Relaxed structures from a DFT study of the reaction C2H5* + H* → C2H6(g) (recombinative desorption) at an adatom and the nearest rest atom (N-C2H5 and Ga-H) on otherwise H-covered GaN(0001)-2×2 with N adatoms

They can include metastable forms and reference structures, such as a clean host or a free molecule. Learned potentials proposed many of the starting structures, and made any amorphous part.

A slab (B3C2F9Ga48H19N51), relaxed in r2SCAN+rVV10 with the first 45 atoms held:
132
Lattice="11.0051 0 0 -5.5026 9.5307 0 0 0 27.5" pbc="T T F"
F 3.091 1.156 6
F 8.459 2.099 6
F -0.544 3.099 6
F -2.412 4.332 6
F 2.956 5.276 6
F 4.958 6.276 6
F 3.091 7.509 6
F -2.546 8.453 6
F -0.544 9.453 6
B 3.668 0 6.457
B -1.834 3.177 6.457
B 3.668 6.354 6.457
H 9.171 0 6.987
H 0.917 1.588 6.987
H 6.42 1.588 6.987
H 3.668 3.177 6.987
H 0.917 4.765 6.987
H 6.42 4.765 6.987
H -1.834 6.354 6.987
H -4.585 7.942 6.987
H 0.917 7.942 6.987
N 3.668 0 7.997
N 9.171 0 7.997
N 0.917 1.588 7.997
N 6.42 1.588 7.997
N -1.834 3.177 7.997
N 3.668 3.177 7.997
N 0.917 4.765 7.997
N 6.42 4.765 7.997
N -1.834 6.354 7.997
N 3.668 6.354 7.997
N -4.585 7.942 7.997
N 0.917 7.942 7.997
Ga 1.834 0 8.635
Ga 7.337 0 8.635
Ga -0.917 1.588 8.635
Ga 4.586 1.588 8.635
Ga 1.834 3.177 8.635
Ga 7.337 3.177 8.635
Ga -0.917 4.765 8.635
Ga 4.585 4.765 8.635
Ga -3.668 6.354 8.635
Ga 1.834 6.354 8.635
Ga -0.917 7.942 8.635
Ga 4.585 7.942 8.635
N 7.341 0.008 10.572
N 4.588 1.594 10.572
N 10.082 1.582 10.58
N 1.839 3.185 10.571
N 7.335 3.168 10.58
N -0.914 4.771 10.572
N 4.579 4.759 10.58
N 1.832 6.345 10.58
N -3.664 6.362 10.572
N -0.924 7.936 10.58
N 4.589 7.948 10.572
N -3.67 9.522 10.58
Ga 3.674 0.011 11.225
Ga 0.916 1.587 11.197
Ga 6.406 1.589 11.242
Ga -1.828 3.188 11.225
Ga 3.677 3.166 11.24
Ga 0.903 4.766 11.24
Ga 6.419 4.764 11.198
Ga -1.827 6.343 11.241
Ga 3.675 6.364 11.224
Ga 0.916 7.941 11.197
Ga 6.406 7.943 11.242
Ga 3.676 9.52 11.241
N 0.918 1.59 13.109
N 6.42 4.767 13.11
N 0.918 7.944 13.108
N 3.681 0.023 13.184
N 6.394 1.587 13.193
N -1.821 3.2 13.183
N 3.681 3.156 13.192
N 0.892 4.765 13.191
N -1.823 6.332 13.193
N 3.682 6.377 13.183
N 6.395 7.942 13.193
N 3.68 9.509 13.193
Ga 1.826 0.018 13.777
Ga -0.898 1.59 13.777
Ga 1.825 3.161 13.78
Ga 7.329 3.194 13.775
Ga 4.604 4.768 13.777
Ga 7.327 6.337 13.782
Ga 1.827 6.371 13.774
Ga -0.898 7.945 13.776
Ga 1.825 9.514 13.782
Ga 4.584 1.588 13.933
Ga -0.917 4.764 13.932
Ga 4.585 7.942 13.934
N 1.813 0.039 15.679
N -0.872 1.59 15.679
N 1.815 3.141 15.679
N 7.316 3.213 15.677
N 4.627 4.767 15.68
N 7.314 6.316 15.683
N 1.813 6.391 15.674
N -0.874 7.944 15.678
N 1.812 9.492 15.684
N 4.585 1.59 16.122
N -0.917 4.766 16.119
N 4.585 7.943 16.113
Ga 9.09 0.145 16.448
Ga 0.919 1.591 16.417
Ga 6.586 1.589 16.449
Ga 9.089 3.034 16.448
Ga 1.087 4.766 16.448
Ga 6.419 4.762 16.414
Ga -1.917 6.499 16.449
Ga -4.421 7.944 16.449
Ga 0.916 7.939 16.415
Ga -1.917 9.389 16.449
Ga 3.583 3.327 16.455
Ga 3.582 6.21 16.451
N 8.255 1.59 17.664
N 2.742 4.767 17.701
N -2.751 7.944 17.664
H 0.921 1.594 17.993
H 6.427 4.748 17.991
H 0.914 7.928 17.993
H 8.256 1.591 18.68
H -2.749 7.946 18.68
C 2.759 4.847 19.174
H 4.617 5.939 19.31
H 3.158 6.961 19.298
H 3.159 3.922 19.604
H 1.74 4.946 19.564
C 3.587 6.024 19.669
H 3.611 6.075 20.761

A slab (B3C2F9Ga48H19N51), relaxed in r2SCAN+rVV10 with the first 45 atoms held:
132
Lattice="11.0051 0 0 -5.5026 9.5307 0 0 0 27.5" pbc="T T F"
F 3.091 1.156 6
F 8.459 2.099 6
F -0.544 3.099 6
F -2.412 4.332 6
F 2.956 5.276 6
F 4.958 6.276 6
F 3.091 7.509 6
F -2.546 8.453 6
F -0.544 9.453 6
B 3.668 0 6.457
B -1.834 3.177 6.457
B 3.668 6.354 6.457
H 9.171 0 6.987
H 0.917 1.588 6.987
H 6.42 1.588 6.987
H 3.668 3.177 6.987
H 0.917 4.765 6.987
H 6.42 4.765 6.987
H -1.834 6.354 6.987
H -4.585 7.942 6.987
H 0.917 7.942 6.987
N 3.668 0 7.997
N 9.171 0 7.997
N 0.917 1.588 7.997
N 6.42 1.588 7.997
N -1.834 3.177 7.997
N 3.668 3.177 7.997
N 0.917 4.765 7.997
N 6.42 4.765 7.997
N -1.834 6.354 7.997
N 3.668 6.354 7.997
N -4.585 7.942 7.997
N 0.917 7.942 7.997
Ga 1.834 0 8.635
Ga 7.337 0 8.635
Ga -0.917 1.588 8.635
Ga 4.586 1.588 8.635
Ga 1.834 3.177 8.635
Ga 7.337 3.177 8.635
Ga -0.917 4.765 8.635
Ga 4.585 4.765 8.635
Ga -3.668 6.354 8.635
Ga 1.834 6.354 8.635
Ga -0.917 7.942 8.635
Ga 4.585 7.942 8.635
N 7.341 0.008 10.571
N 4.588 1.594 10.572
N 10.082 1.582 10.58
N 1.839 3.185 10.572
N 7.334 3.168 10.581
N -0.914 4.771 10.572
N 4.579 4.759 10.58
N 1.833 6.345 10.58
N -3.665 6.361 10.572
N -0.923 7.937 10.58
N 4.588 7.948 10.572
N -3.67 9.522 10.58
Ga 3.674 0.011 11.224
Ga 0.917 1.587 11.197
Ga 6.405 1.589 11.241
Ga -1.828 3.187 11.223
Ga 3.677 3.167 11.242
Ga 0.903 4.766 11.24
Ga 6.417 4.764 11.199
Ga -1.827 6.343 11.24
Ga 3.676 6.364 11.226
Ga 0.917 7.941 11.197
Ga 6.405 7.944 11.241
Ga 3.676 9.519 11.241
N 0.918 1.59 13.108
N 6.418 4.767 13.112
N 0.918 7.944 13.108
N 3.681 0.023 13.184
N 6.394 1.586 13.191
N -1.821 3.199 13.181
N 3.683 3.157 13.194
N 0.893 4.765 13.191
N -1.822 6.333 13.19
N 3.684 6.375 13.185
N 6.394 7.943 13.192
N 3.68 9.509 13.193
Ga 1.826 0.018 13.777
Ga -0.898 1.591 13.776
Ga 1.826 3.16 13.779
Ga 7.329 3.193 13.773
Ga 4.604 4.768 13.788
Ga 7.327 6.339 13.778
Ga 1.828 6.371 13.773
Ga -0.898 7.944 13.776
Ga 1.824 9.514 13.782
Ga 4.584 1.588 13.933
Ga -0.919 4.764 13.929
Ga 4.584 7.941 13.934
N 1.813 0.039 15.679
N -0.872 1.59 15.678
N 1.815 3.14 15.678
N 7.315 3.212 15.672
N 4.627 4.767 15.696
N 7.315 6.32 15.676
N 1.816 6.392 15.673
N -0.872 7.943 15.678
N 1.812 9.493 15.683
N 4.585 1.588 16.121
N -0.92 4.766 16.11
N 4.585 7.945 16.12
Ga 9.089 0.146 16.449
Ga 0.918 1.591 16.415
Ga 6.585 1.59 16.448
Ga 9.087 3.035 16.445
Ga 1.08 4.767 16.435
Ga 6.428 4.765 16.414
Ga -1.918 6.499 16.445
Ga -4.42 7.944 16.447
Ga 0.918 7.939 16.415
Ga -1.917 9.387 16.449
Ga 3.581 3.322 16.463
Ga 3.58 6.211 16.463
N 8.255 1.593 17.662
N 2.716 4.768 17.7
N -2.751 7.943 17.662
H 0.923 1.597 17.993
H 6.488 4.761 17.985
H 0.923 7.926 17.993
H 8.256 1.596 18.678
H -2.75 7.941 18.678
C 2.625 4.769 19.159
H 2.057 3.89 19.492
H 4.563 3.892 19.547
H 2.055 5.648 19.49
H 4.561 5.652 19.546
C 3.982 4.771 19.838
H 3.88 4.772 20.925
